Relaxed surfaces of Pd5Ge2 (C2/c)

Miller indices refer to the conventional cell with roughly a = 12.9 Å, b = 6.2 Å, c = 5.6 Å, beta = 94.9°. A slab's termination, or an adsorbate's site, needn't be the most stable one. Unless it was free, the lattice is the bulk crystal's, which may come from another functional.

A (11-2) slab (20 Ge and 50 Pd atoms), relaxed in r2SCAN:
70
Lattice="7.1075 0 0 -1.278 12.1598 0 0 0 25.6291" pbc="T T F"
Ge 5.394 0.589 7.129
Ge 3.516 5.249 7.489
Pd 4.835 3.04 7.612
Pd 3.174 7.712 7.623
Pd 0.4 8.573 7.569
Pd 0.357 1.801 7.727
Pd 1.148 5.861 7.714
Pd -1.024 11.133 7.789
Pd 3.037 0.849 8.097
Pd 3.313 10.645 8.081
Ge 5.212 8.882 8.243
Pd 5.536 6.183 8.436
Ge -0.234 4.043 8.544
Pd 2.377 3.487 8.733
Ge 1.435 7.595 9.512
Ge 1.123 0.354 9.629
Pd 5.486 0.941 9.603
Pd 1.035 10.241 9.669
Pd 3.547 8.822 10.139
Pd 4.931 3.681 10.305
Pd 3.371 6.01 10.284
Pd 6.216 8.039 10.403
Pd 0.429 2.584 10.538
Pd 0.474 5.5 10.532
Ge 3.03 11.247 10.654
Pd 5.622 10.833 10.802
Pd 2.965 1.344 10.914
Ge 2.563 3.894 11.173
Pd 1.593 7.972 12.012
Ge 4.244 7.482 12.149
Ge 5.891 2.778 12.374
Pd 1.091 10.966 12.403
Pd 5.51 5.353 12.465
Pd 5.049 0.521 12.644
Pd 3.723 9.848 12.688
Pd 0.898 4.041 12.941
Pd 0.85 1.208 12.985
Pd 3.531 2.923 13.226
Pd -0.889 8.535 13.164
Ge 5.838 11.111 13.255
Ge 0.377 6.407 13.48
Pd 3.028 5.916 13.617
Ge 2.059 9.995 14.457
Pd 2.934 0.385 14.715
Pd 6.107 3.055 14.827
Ge 1.592 2.642 14.975
Pd 4.147 8.389 15.097
Pd 4.193 11.304 15.091
Pd 5.513 5.85 15.226
Pd 1.25 7.879 15.345
Pd -0.31 10.208 15.325
Pd 1.075 5.067 15.49
Pd 0.413 0.788 16.026
Ge 4.777 1.374 16
Pd 3.586 3.648 15.96
Ge 3.186 6.294 16.117
Pd 2.245 10.401 16.896
Ge 4.856 9.845 17.085
Pd 6.193 7.705 17.193
Ge 6.517 5.007 17.386
Pd 2.863 0.88 17.532
Pd 1.308 3.244 17.548
Pd 5.645 2.756 17.84
Pd 3.474 8.028 17.915
Pd 4.264 12.088 17.902
Pd 1.448 6.177 18.006
Pd -0.214 10.849 18.017
Pd 4.221 5.315 18.06
Ge 1.105 8.64 18.14
Ge 0.505 1.14 18.5

A (11-2) slab with Ge4Pd3 beyond the crystal's formula (22 Ge and 48 Pd atoms), relaxed in r2SCAN:
70
Lattice="7.1075 0 0 -1.278 12.1598 0 0 0 28.1214" pbc="T T F"
Ge 1.3 10.599 8.326
Ge 5.387 0.773 8.364
Ge 3.459 5.32 8.754
Pd 0.302 8.432 8.826
Pd 0.35 1.886 8.948
Pd 4.866 3.184 8.879
Pd 3.07 7.691 8.899
Pd -0.974 11.158 8.979
Pd 2.946 0.828 9.183
Pd 3.436 10.783 9.412
Ge 5.137 8.884 9.493
Ge -0.114 4.18 9.678
Pd 5.552 6.177 9.666
Pd 2.376 3.559 9.955
Ge 1.423 7.56 10.785
Ge 1.049 0.421 10.87
Pd 5.457 1.005 10.864
Pd 1.044 10.216 10.953
Pd 3.512 8.855 11.402
Pd 4.947 3.743 11.549
Pd 3.353 6.019 11.478
Pd 6.197 8.049 11.63
Pd 0.434 2.657 11.736
Pd 0.457 5.511 11.717
Ge 3.027 11.287 11.976
Pd 2.941 1.312 12.132
Pd 5.616 10.865 12.051
Ge 2.581 3.901 12.401
Pd 1.588 7.985 13.285
Ge 4.241 7.478 13.364
Ge 5.9 2.781 13.587
Pd 5.523 5.372 13.724
Pd 1.081 10.96 13.685
Pd 5.051 0.533 13.955
Pd 3.723 9.833 13.963
Pd 0.848 1.196 14.166
Pd 0.898 4.055 14.158
Pd 3.54 2.929 14.437
Pd 6.205 8.517 14.397
Ge 5.829 11.108 14.535
Pd 3.034 5.904 14.837
Ge 0.38 6.41 14.757
Ge 2.04 9.988 15.72
Pd 2.958 0.416 15.99
Ge 1.594 2.601 16.146
Pd 6.113 3.024 16.071
Pd 4.165 8.378 16.405
Pd 4.187 11.232 16.385
Pd 5.532 5.839 16.491
Pd 1.268 7.869 16.643
Pd -0.325 10.145 16.573
Pd 1.109 5.034 16.719
Pd 3.577 3.673 17.168
Pd 0.442 0.723 17.258
Ge 4.85 1.307 17.251
Ge 3.199 6.328 17.336
Pd 2.245 10.329 18.166
Ge 4.735 9.708 18.443
Pd 6.177 7.711 18.455
Ge -0.515 5.005 18.628
Pd 1.186 3.105 18.71
Pd 2.953 0.901 18.939
Pd 5.595 2.731 19.142
Pd 1.551 6.197 19.222
Pd -0.245 10.705 19.242
Pd 4.271 12.003 19.174
Pd 4.32 5.456 19.296
Ge 1.162 8.569 19.367
Ge 0.513 0.955 19.758
Ge 3.321 3.289 19.795

A (11-2) slab with Ge2Pd3 beyond the crystal's formula (20 Ge and 48 Pd atoms), relaxed in r2SCAN:
68
Lattice="7.1075 0 0 -1.278 12.1598 0 0 0 25.6291" pbc="T T F"
Ge 5.441 0.632 7.15
Ge 3.575 5.236 7.505
Pd 4.884 3.054 7.649
Pd 0.411 1.834 7.745
Pd 3.329 7.697 7.685
Pd 1.22 5.87 7.795
Pd -0.996 11.189 7.798
Pd 3.065 0.853 8.13
Pd 3.389 10.694 8.138
Ge 5.324 8.966 8.349
Pd 5.58 6.117 8.534
Ge -0.184 4.048 8.596
Pd 2.432 3.482 8.778
Ge 1.398 7.688 9.391
Pd 1.024 10.148 9.536
Pd 5.502 0.977 9.643
Ge 1.156 0.378 9.654
Pd 3.532 8.834 10.148
Pd 3.343 6.034 10.245
Pd 4.938 3.696 10.348
Pd 6.235 8.034 10.409
Pd 0.448 2.606 10.574
Pd 0.524 5.54 10.578
Ge 2.992 11.257 10.62
Pd 5.641 10.832 10.754
Pd 2.974 1.376 10.957
Ge 2.585 3.935 11.222
Pd 1.588 7.964 11.985
Ge 4.198 7.479 12.148
Pd 1.081 10.941 12.338
Ge 5.893 2.794 12.411
Pd 5.533 5.403 12.465
Pd 5.064 0.528 12.622
Pd 3.724 9.86 12.658
Pd 0.835 1.2 13.007
Pd 0.897 4.028 12.972
Pd 6.196 8.485 13.164
Ge 5.836 11.094 13.218
Pd 3.541 2.948 13.291
Ge 0.424 6.41 13.481
Pd 3.033 5.925 13.644
Ge 2.036 9.954 14.408
Pd 2.926 0.353 14.672
Pd 6.087 3.057 14.875
Ge 1.629 2.632 15.009
Pd 4.097 8.349 15.051
Pd 4.173 11.283 15.055
Pd 5.494 5.855 15.22
Pd -0.317 10.192 15.281
Pd 1.278 7.855 15.384
Pd 1.09 5.055 15.481
Pd 0.397 0.752 15.986
Ge 4.743 1.35 15.975
Pd 3.597 3.741 16.094
Ge 3.223 6.2 16.238
Pd 2.19 10.406 16.851
Ge 4.805 9.841 17.033
Pd 6.149 7.771 17.095
Ge 6.405 4.922 17.28
Pd 2.834 0.875 17.499
Pd 1.232 3.194 17.491
Pd 5.617 2.7 17.831
Pd 3.401 8.018 17.834
Pd 1.292 6.191 17.944
Pd 4.21 12.055 17.884
Pd -0.263 10.835 17.981
Ge 1.046 8.653 18.124
Ge 0.458 1.097 18.479

A (11-2) slab with Ge2Pd2 beyond the crystal's formula (18 Ge and 42 Pd atoms), relaxed in r2SCAN:
60
Lattice="7.1075 0 0 -1.278 12.1598 0 0 0 25.6336" pbc="T T F"
Ge 1.998 9.5 7.161
Pd 0.571 11.334 7.827
Ge 3.407 5.285 8.418
Ge 5.299 0.557 8.494
Pd 3.139 7.794 8.645
Pd 4.845 3.059 8.678
Pd 1.059 5.987 8.798
Pd 0.358 1.569 8.945
Pd 0.501 8.788 8.936
Pd 2.904 10.6 9.118
Ge 5.279 8.491 9.446
Pd 3.056 0.974 9.464
Ge -0.164 3.952 9.538
Pd 5.61 10.898 9.514
Pd 5.409 5.988 9.566
Pd 2.35 3.588 9.757
Ge 1.558 7.569 10.738
Ge 1.109 0.227 10.98
Pd 5.506 0.801 10.991
Pd 3.649 9.002 11.319
Pd 1.014 10.215 11.273
Pd 4.963 3.653 11.353
Pd 0.544 5.423 11.515
Pd 3.439 6.088 11.528
Pd 0.517 2.562 11.627
Pd 6.234 7.866 11.648
Pd 2.99 1.245 12.24
Ge 2.619 3.87 12.207
Ge 3.029 11.229 12.271
Pd 5.623 10.829 12.449
Pd 1.669 8.024 13.185
Ge 5.951 2.823 13.427
Pd 5.58 5.448 13.394
Ge 4.263 7.624 13.362
Pd 0.946 4.131 14.006
Pd 1.058 10.987 13.986
Pd 5.131 0.605 14.106
Pd 0.919 1.271 14.119
Pd 3.607 3.04 14.28
Pd 3.643 9.851 14.315
Pd -0.829 8.638 14.361
Pd 3.064 5.893 14.642
Ge 0.354 6.466 14.654
Ge 5.734 11.284 14.896
Pd 6.22 3.105 15.876
Pd 3.162 0.705 16.068
Ge 1.627 2.741 16.096
Pd 1.682 7.955 16.12
Pd 5.514 5.719 16.169
Ge 2.013 10.362 16.188
Pd 4.388 8.253 16.516
Pd 1.105 5.124 16.688
Pd -0.317 10.065 16.698
Pd 0.403 0.706 16.836
Pd 3.725 3.634 16.956
Pd 4.153 11.059 16.988
Ge 3.271 6.136 17.139
Ge 5.163 1.408 17.216
Pd -0.386 7.519 17.807
Ge 5.294 9.353 18.472

A (11-2) slab with Pd2 beyond the crystal's formula (16 Ge and 42 Pd atoms), relaxed in r2SCAN:
58
Lattice="7.1075 0 0 -1.278 12.1598 0 0 0 26.1037" pbc="T T F"
Pd 3.201 0.102 7.871
Ge 1.554 7.669 8.561
Ge 1.045 0.423 9.017
Pd 0.954 9.975 8.955
Pd 4.849 3.633 9.091
Pd 3.632 8.966 9.12
Pd 5.692 0.965 9.169
Pd 0.556 2.859 9.244
Pd 3.518 6.187 9.278
Pd 6.226 7.947 9.572
Pd 0.723 5.682 9.658
Ge 3.018 11.252 9.824
Ge 2.614 4.041 9.987
Pd 5.672 10.716 10.037
Pd 3.007 1.562 10.089
Ge 5.865 2.729 11.072
Pd 1.624 8.114 11.065
Pd 5.523 5.365 11.159
Ge 4.297 7.586 11.151
Pd 1.078 10.999 11.521
Pd 0.725 1.127 11.757
Pd 0.874 3.931 11.798
Pd 3.682 9.884 11.826
Pd 4.932 0.596 11.962
Pd 3.592 3.223 12.181
Ge 0.393 6.356 12.298
Pd -0.863 8.559 12.302
Pd 3.007 6.006 12.491
Ge 5.815 11.111 12.512
Pd 6.051 2.918 13.612
Ge 1.965 9.973 13.591
Pd 2.813 0.366 13.802
Ge 1.557 2.569 13.806
Pd 5.466 5.701 13.923
Pd 4.126 8.328 14.142
Pd 1.076 4.993 14.306
Pd 1.225 7.797 14.347
Pd 4.098 11.2 14.278
Pd -0.406 10.085 14.583
Pd 3.535 3.56 14.944
Pd 0.326 0.81 15.038
Ge 4.761 1.339 14.953
Ge 3.193 6.196 15.031
Pd 6.051 7.362 16.015
Ge 6.444 4.884 16.117
Pd 2.108 10.368 16.067
Ge 4.762 9.832 16.279
Pd 1.227 3.242 16.446
Pd 2.832 0.977 16.531
Pd 5.54 2.737 16.825
Pd 1.395 6.065 16.86
Pd 3.366 7.959 16.935
Pd 4.208 5.291 17.013
Pd 4.148 12.118 16.984
Ge 0.906 8.501 17.087
Pd -0.282 11.109 17.149
Ge 0.397 1.255 17.542
Pd 5.857 8.823 18.233

A (11-2) slab with Pd2 beyond the crystal's formula (16 Ge and 42 Pd atoms), relaxed in r2SCAN:
58
Lattice="7.1075 0 0 -1.278 12.1598 0 0 0 25.6096" pbc="T T F"
Pd 5.681 3.411 7.943
Ge 1.038 5.624 8.311
Pd 0.527 8.076 8.699
Pd 3.13 6.812 8.846
Ge -0.736 10.42 8.822
Pd 4.321 1.378 8.891
Pd 3.159 3.985 8.878
Pd 0.07 0.796 8.971
Pd 4.002 10.987 9.078
Pd 5.788 5.865 9.201
Pd 0.517 3.629 9.636
Ge 2.569 9.123 9.582
Ge 2.162 1.827 9.799
Pd 5.188 8.518 9.814
Pd 1.257 11.389 9.759
Pd 5.137 3.284 10.839
Ge 3.773 5.406 10.812
Pd 1.136 6.063 10.849
Ge 5.349 0.595 10.94
Pd 0.614 8.862 11.314
Pd -1.074 11.074 11.443
Pd 0.349 1.691 11.584
Pd 3.221 7.724 11.568
Pd 3.157 10.578 11.79
Pd 3.088 0.957 11.974
Pd 5.722 6.345 11.968
Pd 2.497 3.751 12.073
Ge -0.059 4.219 12.099
Ge 5.339 8.916 12.298
Ge 1.466 7.706 13.311
Ge 1.034 0.243 13.511
Pd 5.585 0.711 13.536
Pd 4.995 3.505 13.635
Pd 1.083 10.277 13.641
Pd 3.648 6.044 13.82
Pd 0.627 2.771 14.026
Pd 3.583 8.898 14.042
Pd 0.772 5.547 14.166
Pd 6.191 7.76 14.295
Ge 2.734 3.868 14.669
Pd 2.945 1.178 14.771
Pd 5.668 10.559 14.761
Ge 3.031 11.216 14.797
Ge 5.92 2.635 15.81
Pd 1.617 8.104 15.796
Pd 5.548 5.233 15.851
Pd 0.458 0.833 15.974
Ge 4.235 7.498 16.027
Pd 1.017 10.757 16.408
Pd 2.802 5.635 16.532
Pd 0.905 3.666 16.639
Pd 4.924 0.477 16.731
Pd 3.761 3.085 16.718
Ge 0.433 6.202 16.787
Pd 3.675 9.81 16.764
Pd -0.829 8.546 16.91
Ge 5.766 10.998 17.299
Pd 2.402 1.051 17.667

A (11-2) slab with Ge2Pd beyond the crystal's formula (20 Ge and 46 Pd atoms), relaxed in r2SCAN:
66
Lattice="7.1075 0 0 -1.278 12.1598 0 0 0 25.6291" pbc="T T F"
Ge 5.409 0.66 7.18
Ge 3.6 5.283 7.596
Pd 4.903 3.118 7.663
Pd 0.396 1.845 7.764
Pd 3.229 7.664 7.759
Pd -1.049 11.195 7.853
Pd 3.07 0.964 8.16
Pd 3.334 10.723 8.172
Ge 5.262 8.969 8.374
Ge -0.096 4.13 8.503
Pd 5.658 6.172 8.495
Pd 2.38 3.59 8.744
Ge 1.375 7.626 9.437
Pd 0.993 10.094 9.563
Ge 1.173 0.369 9.672
Pd 5.501 0.987 9.668
Pd 3.363 6.035 10.192
Pd 3.499 8.856 10.178
Pd 4.97 3.733 10.319
Pd 6.199 8.032 10.445
Pd 0.466 2.622 10.539
Pd 0.552 5.53 10.476
Ge 2.97 11.267 10.647
Pd 5.626 10.852 10.792
Pd 2.978 1.378 10.991
Ge 2.618 3.938 11.205
Pd 1.569 7.979 12.013
Ge 4.191 7.491 12.141
Pd 1.059 10.904 12.337
Ge 5.903 2.794 12.369
Pd 5.556 5.434 12.405
Pd 5.073 0.531 12.649
Pd 3.715 9.855 12.697
Pd 0.907 4.034 12.932
Pd 0.826 1.197 12.98
Pd 6.173 8.454 13.224
Pd 3.562 2.985 13.292
Ge 5.826 11.095 13.261
Ge 0.43 6.398 13.488
Pd 3.053 5.909 13.616
Ge 2.003 9.95 14.425
Pd 2.921 0.351 14.638
Pd 6.102 3.036 14.837
Ge 1.651 2.621 14.982
Pd 4.155 11.267 15.09
Pd 5.53 5.857 15.184
Pd 4.069 8.359 15.153
Pd -0.349 10.155 15.31
Pd 1.258 7.853 15.437
Pd 1.122 5.033 15.451
Pd 0.398 0.742 15.961
Ge 4.726 1.36 15.957
Pd 3.629 3.795 16.066
Ge 3.246 6.262 16.192
Pd 2.241 10.298 16.885
Pd 6.07 7.716 17.134
Ge 4.718 9.758 17.126
Ge 6.467 4.92 17.255
Pd 2.829 0.765 17.469
Pd 1.287 3.165 17.458
Pd 5.67 2.693 17.776
Pd 1.392 6.225 17.87
Pd 4.225 12.044 17.865
Ge 1.021 8.605 18.033
Pd -0.282 10.77 17.967
Ge 0.49 1.069 18.449

A (11-2) slab (32 Ge and 80 Pd atoms), relaxed in r2SCAN:
112
Lattice="7.1075 0 0 -1.278 12.1598 0 0 0 33.0924" pbc="T T F"
Ge 5.375 0.463 7.141
Pd 4.845 2.922 7.544
Ge 3.55 5.179 7.499
Pd 0.462 8.562 7.599
Pd 0.346 1.68 7.722
Pd 1.175 5.811 7.713
Pd 3.203 7.641 7.662
Pd -1.043 11.028 7.847
Pd 3.027 0.735 8.113
Pd 3.283 10.523 8.084
Ge 5.25 8.771 8.287
Pd 5.569 6.127 8.447
Ge -0.214 3.962 8.461
Pd 2.385 3.393 8.664
Ge 1.448 7.546 9.533
Pd 5.491 0.818 9.611
Ge 1.106 0.258 9.666
Pd 1.039 10.179 9.75
Pd 4.935 3.583 10.198
Pd 3.562 8.772 10.19
Pd 3.391 5.939 10.259
Pd 0.44 2.519 10.466
Pd 0.491 5.445 10.494
Pd 6.212 7.973 10.48
Ge 3.047 11.159 10.729
Pd 2.974 1.25 10.909
Pd 5.636 10.776 10.937
Ge 2.577 3.811 11.112
Pd 1.554 7.985 12.034
Ge 4.263 7.41 12.152
Ge 5.859 2.633 12.273
Pd 5.466 5.204 12.354
Pd 1.091 10.885 12.475
Pd 4.996 0.42 12.732
Pd 0.862 3.897 12.845
Pd 3.701 9.745 12.795
Pd 0.812 1.064 12.904
Pd 3.513 2.846 13.186
Ge 0.372 6.27 13.306
Pd 6.172 8.454 13.311
Ge 5.818 11.002 13.41
Pd 2.971 5.801 13.478
Ge 1.987 9.907 14.55
Pd 2.851 0.292 14.792
Pd 6.019 3.072 14.752
Ge 1.539 2.518 14.857
Pd 5.499 5.929 15.016
Pd 1.12 7.742 15.229
Pd 4.109 11.216 15.189
Pd 4.015 8.344 15.272
Pd 1.028 4.891 15.381
Pd -0.375 10.149 15.536
Ge 4.773 1.346 15.905
Pd 3.486 3.575 15.909
Ge 3.158 6.164 15.972
Pd 0.337 0.808 16.067
Pd 2.101 10.347 17.025
Ge 6.388 4.991 17.121
Pd 6.059 7.58 17.183
Ge 4.772 9.81 17.187
Pd 2.813 1.006 17.556
Pd 1.41 6.265 17.711
Pd 5.53 2.811 17.821
Pd 1.318 3.413 17.864
Pd 4.158 12.099 17.904
Pd 4.047 5.227 18.076
Ge 0.899 8.638 18.236
Pd 3.526 8.083 18.341
Pd -0.413 10.863 18.301
Ge 0.45 1.248 18.542
Pd -0.533 5.354 19.614
Ge 3.727 0.153 19.683
Pd 3.374 2.701 19.782
Ge 2.066 4.885 19.786
Pd 6.032 8.31 19.906
Pd 1.576 7.258 20.247
Pd 1.626 10.091 20.189
Pd 5.845 1.41 20.298
Pd 4.549 10.735 20.36
Pd 1.346 0.27 20.618
Pd 4.079 5.951 20.738
Ge 3.686 8.522 20.82
Ge 5.282 3.745 20.94
Pd 0.884 3.17 21.059
Ge -0.139 7.345 21.98
Pd 3.909 0.38 22.156
Pd -0.537 9.905 22.183
Ge 5.22 12.156 22.363
Pd 3.334 3.182 22.613
Pd 1.946 5.711 22.599
Pd 1.998 8.637 22.627
Pd 6.154 5.216 22.833
Pd 5.984 2.383 22.902
Pd 4.611 7.572 22.894
Pd 1.399 0.976 23.342
Ge 1.332 10.897 23.427
Pd 4.054 10.337 23.481
Ge 0.989 3.609 23.559
Pd 0.053 7.762 24.428
Pd 3.976 5.028 24.645
Ge 2.652 7.194 24.632
Ge 4.295 2.384 24.806
Pd 6.263 0.632 25.008
Pd -0.589 10.42 24.979
Pd 3.481 0.127 25.245
Pd 6.343 3.514 25.43
Pd 1.263 5.344 25.379
Pd 2.092 9.475 25.371
Pd 1.976 2.593 25.493
Pd 4.7 8.233 25.548
Ge 5.995 5.976 25.594
Ge 4.17 10.692 25.952

A (310) slab (12 Ge and 30 Pd atoms), relaxed in r2SCAN:
42
Lattice="5.4746 0 0 -0.633 11.2274 0 0 0 24.1795" pbc="T T F"
Ge 4.428 7.837 7.326
Pd 1.98 8.355 7.506
Pd 3.185 5.73 7.832
Pd 0.481 6.019 7.809
Ge 2.308 3.288 8.15
Pd 3.566 1.116 8.415
Pd 4.446 9.966 8.453
Pd 0.82 1.336 8.583
Ge 1.43 10.405 8.702
Pd 4.745 3.639 8.868
Pd 3.376 7.716 9.814
Pd 0.615 8.188 9.947
Pd 1.813 4.84 9.985
Ge 4.921 5.802 10.026
Ge 4.81 1.59 10.544
Pd 2.861 10.531 10.726
Pd 2.383 2.076 10.835
Pd 0.13 10.934 11.1
Pd 5.145 3.658 11.809
Ge 2.099 8.355 11.862
Pd 3.47 5.984 12.027
Pd 0.738 6.326 12.152
Ge 2.11 3.955 12.317
Pd 4.538 8.652 12.37
Pd 4.079 1.375 13.08
Pd 1.825 10.233 13.345
Pd 1.347 1.778 13.454
Ge -0.602 10.719 13.635
Pd 3.593 4.121 14.232
Ge 4.762 6.507 14.154
Pd 2.396 7.47 14.194
Pd 0.832 4.593 14.366
Pd 4.938 8.67 15.312
Ge 2.779 1.904 15.478
Pd 3.389 10.973 15.596
Pd 5.237 2.343 15.726
Pd 0.642 11.193 15.764
Ge 1.901 9.021 16.029
Pd 1.024 6.579 16.348
Pd 3.728 6.29 16.371
Pd 2.229 3.955 16.674
Ge -0.22 4.472 16.853

A (110) slab (8 Ge and 20 Pd atoms), relaxed in r2SCAN:
28
Lattice="5.4746 0 0 -0.633 7.0793 0 0 0 24.8544" pbc="T T F"
Pd 2.49 2.929 7.347
Ge 0.08 3.361 7.671
Pd 0.275 0.724 8.239
Pd 4.076 5.18 8.404
Ge 2.714 0.706 8.596
Pd 1.323 5.425 8.725
Pd 4.1 2.573 9.549
Pd 1.362 2.743 9.827
Ge 2.822 4.587 10.49
Pd 3.556 7.058 10.52
Pd 1.484 0.219 11.06
Pd -0.238 4.699 11.161
Ge -0.085 2.005 11.685
Pd 2.968 2.515 12.162
Pd 2.507 5.53 12.692
Ge 0.085 6.04 13.169
Pd 0.238 3.346 13.693
Pd 4.624 0.747 13.794
Pd 1.919 0.987 14.334
Ge 2.652 3.458 14.365
Pd 4.113 5.302 15.027
Pd 1.374 5.472 15.305
Pd 4.151 2.62 16.13
Ge 3.393 0.26 16.258
Pd 1.399 2.865 16.45
Pd 0.358 0.242 16.615
Ge -0.08 4.684 17.183
Pd 2.985 5.116 17.507

A (221) slab (20 Ge and 50 Pd atoms), relaxed in r2SCAN:
70
Lattice="7.1075 0 0 -1.6959 12.449 0 0 0 25.4247" pbc="T T F"
Pd 2.877 1.071 7.157
Ge 1.267 2.936 7.329
Ge 4.217 5.544 7.332
Pd 5.667 10.317 7.683
Pd 6.133 3.743 7.751
Pd 1.569 5.393 7.788
Pd 1.165 9.134 7.788
Pd 3.094 11.556 8.024
Pd 3.811 8.156 8.092
Pd 0.282 0.729 8.209
Ge 5.071 1.57 8.245
Ge 0.574 11.462 8.352
Pd 3.437 3.405 8.497
Pd 6.181 6.415 8.526
Ge 1.637 7.597 9.559
Ge 4.308 10.234 9.627
Pd 3.519 5.894 9.671
Pd 3.041 0.825 9.942
Pd 0.945 2.818 9.898
Pd -0.654 8.701 10.024
Pd 1.75 10.293 10.303
Pd 5.5 4.066 10.484
Pd 5.85 0.986 10.553
Pd 0.911 5.491 10.639
Pd -0.835 11.455 10.562
Ge 2.906 3.829 10.935
Ge 5.599 6.593 10.935
Pd 3.713 8.262 10.946
Pd 3.952 10.804 12.016
Ge 3.868 0.063 12.131
Ge 6.722 2.76 12.108
Pd 1.253 7.721 12.246
Pd 1.54 1.057 12.313
Pd 3.507 5.846 12.466
Pd 4.09 2.549 12.598
Pd 5.873 8.918 12.826
Pd -0.652 5.622 12.958
Pd 1.315 10.411 13.111
Pd 1.603 3.747 13.178
Ge 3.242 8.708 13.317
Ge -1.012 11.404 13.294
Pd 6.011 0.663 13.409
Pd 6.25 3.206 14.478
Ge 4.364 4.875 14.49
Ge -0.051 7.638 14.49
Pd 1.944 5.976 14.786
Pd 3.691 0.013 14.863
Pd 4.464 7.402 14.941
Pd 4.113 10.482 14.871
Pd 1.106 1.175 15.122
Pd 3.509 2.767 15.401
Pd 1.911 8.65 15.526
Pd -0.185 10.643 15.482
Ge 5.655 1.234 15.798
Pd -0.663 5.574 15.754
Ge 1.219 3.871 15.865
Pd 3.782 5.053 16.899
Pd -0.582 8.063 16.928
Ge 2.282 0.006 17.073
Ge 4.892 9.898 17.18
Pd 2.574 10.738 17.216
Pd 6.152 3.312 17.333
Pd 5.173 12.361 17.4
Pd 1.69 2.334 17.636
Pd 1.287 6.075 17.636
Pd 4.297 1.151 17.741
Pd 3.83 7.725 17.673
Ge 5.747 5.924 18.092
Ge 1.589 8.532 18.096
Pd -0.021 10.397 18.267

A (510) slab (20 Ge and 50 Pd atoms), relaxed in r2SCAN:
70
Lattice="5.4746 0 0 -0.633 16.6712 0 0 0 25.1503" pbc="T T F"
Ge 2.767 1.959 7.272
Ge 4.993 11.805 7.547
Pd 5.25 2.554 7.645
Pd 2.47 12.349 7.608
Pd 3.997 6.805 7.704
Pd 3.443 16.573 7.748
Pd 1.301 0.075 7.822
Pd 1.241 7.125 7.835
Pd 2.522 4.146 8.25
Ge 0.074 4.923 8.203
Pd -0.48 14.154 8.154
Pd 3.73 9.81 8.261
Ge 1.997 14.656 8.307
Pd 1.013 10.045 8.353
Ge 2.784 7.715 9.583
Ge 5.309 0.867 9.662
Pd 2.827 1.542 9.813
Pd 3.964 12.24 9.925
Pd -0.243 8.195 10.088
Pd 1.226 12.861 10.053
Pd 4.116 5.538 10.182
Pd 1.359 5.802 10.322
Pd 3.446 15.252 10.268
Pd 0.245 3.161 10.394
Pd 0.728 15.818 10.532
Ge 0.101 10.551 10.633
Pd 2.518 9.805 10.737
Ge 2.634 3.717 10.899
Ge 2.788 13.389 11.86
Pd 4.582 1.216 12.113
Ge -0.091 6.523 12.201
Pd 2.993 7.247 12.205
Pd -0.281 13.896 12.302
Pd 1.833 1.9 12.483
Pd 4.12 11.235 12.551
Pd 1.355 11.54 12.599
Pd 4.274 4.204 12.667
Pd 0.281 8.879 12.849
Pd 2.482 15.528 12.946
Ge 0.091 16.252 12.949
Pd 1.526 4.888 13.037
Ge 2.686 9.386 13.29
Ge 3.474 2.387 14.251
Pd 2.957 12.97 14.414
Ge -0.101 12.224 14.517
Pd 4.746 6.957 14.618
Pd 4.749 0.302 14.828
Pd 0.388 2.943 14.757
Pd 2.029 7.523 14.882
Pd 1.992 0.566 14.968
Pd 4.249 9.914 15.097
Pd 0.243 14.58 15.063
Pd 1.511 10.535 15.225
Pd 3.28 4.562 15.338
Ge 0.798 5.237 15.489
Ge 2.691 15.06 15.568
Ge 3.477 8.119 16.843
Pd 4.462 12.73 16.797
Ge 0.559 1.181 16.947
Pd 3.586 1.958 16.9
Pd 1.745 12.965 16.889
Pd 0.48 8.621 16.997
Pd 4.806 6.028 17.329
Pd 4.233 15.65 17.315
Pd 2.032 6.202 17.402
Pd 1.477 15.97 17.446
Pd 0.858 3.549 17.505
Pd 3.004 10.426 17.543
Ge 0.482 10.97 17.604
Ge 3.341 4.145 17.879

A (112) slab (20 Ge and 50 Pd atoms), relaxed in r2SCAN with the first 24 atoms held:
70
Lattice="7.1075 0 0 2.2531 12.5809 0 0 0 26.0196" pbc="T T F"
Pd 3.765 2.456 10.817
Pd 6.283 7.712 11.066
Pd 3.08 11.269 11.143
Pd 5.773 4.482 11.381
Ge 1.709 0.934 11.666
Ge 7.836 11.918 11.949
Pd 3.772 8.37 12.234
Pd 6.465 1.583 12.473
Pd 3.262 5.14 12.549
Pd 5.781 10.396 12.798
Ge 7.728 4.717 12.871
Pd 8.391 7.177 12.958
Pd 3.826 0.67 13.062
Ge 4.489 3.13 13.149
Pd 8.689 10.032 13.221
Pd 1.847 2.707 13.47
Pd 5.751 6.264 13.547
Pd 3.589 12.058 13.786
Ge 6.633 8.51 14.071
Ge 3.4 6.913 14.354
Pd 6.443 3.365 14.638
Pd 4.281 9.158 14.877
Pd 5.933 0.135 14.954
Pd 1.344 5.391 15.203
Ge 7.555 9.373 7.607
Pd 3.91 5.421 7.748
Pd 8.383 11.629 7.825
Ge 7.473 2.123 8.008
Pd 2.868 2.511 8.052
Pd 0.973 4.555 8.084
Pd 5.576 10.756 8.108
Ge 4.126 0.497 8.281
Pd 5.543 8.023 8.339
Pd 1.365 7.312 8.408
Pd 1.434 0.118 8.769
Pd 5.519 3.357 8.783
Pd 3.04 9.546 8.868
Ge 6.158 5.792 9.068
Ge 2.963 4.412 9.687
Pd 6.009 0.791 9.866
Pd 3.759 6.712 10.099
Pd 7.676 10.118 10.136
Ge 5.013 9.696 10.347
Pd 0.867 2.837 10.408
Pd 5.741 12.15 10.543
Pd 1.086 5.676 10.641
Ge 1.81 8.153 10.748
Ge 5.552 12.275 15.271
Pd 4.023 2.17 15.379
Pd 1.621 8.277 15.477
Pd 4.242 5.009 15.612
Ge 2.349 10.732 15.672
Pd 1.35 1.135 15.921
Pd 6.793 10.31 15.884
Pd 6.207 7.056 16.153
Ge 2.146 3.435 16.332
Ge 6.059 2.055 16.952
Pd 6.698 4.49 17.237
Pd 4.321 10.882 17.152
Pd 3.675 7.729 17.251
Pd 3.744 0.535 17.612
Ge 8.09 7.35 17.738
Pd 8.927 12.405 17.681
Pd 4.136 3.292 17.935
Pd 1.786 9.672 17.911
Pd 2.241 5.335 17.968
Ge 4.744 5.724 18.011
Pd 6.087 8.799 18.195
Pd 1.199 2.425 18.271
Ge 6.915 11.055 18.412
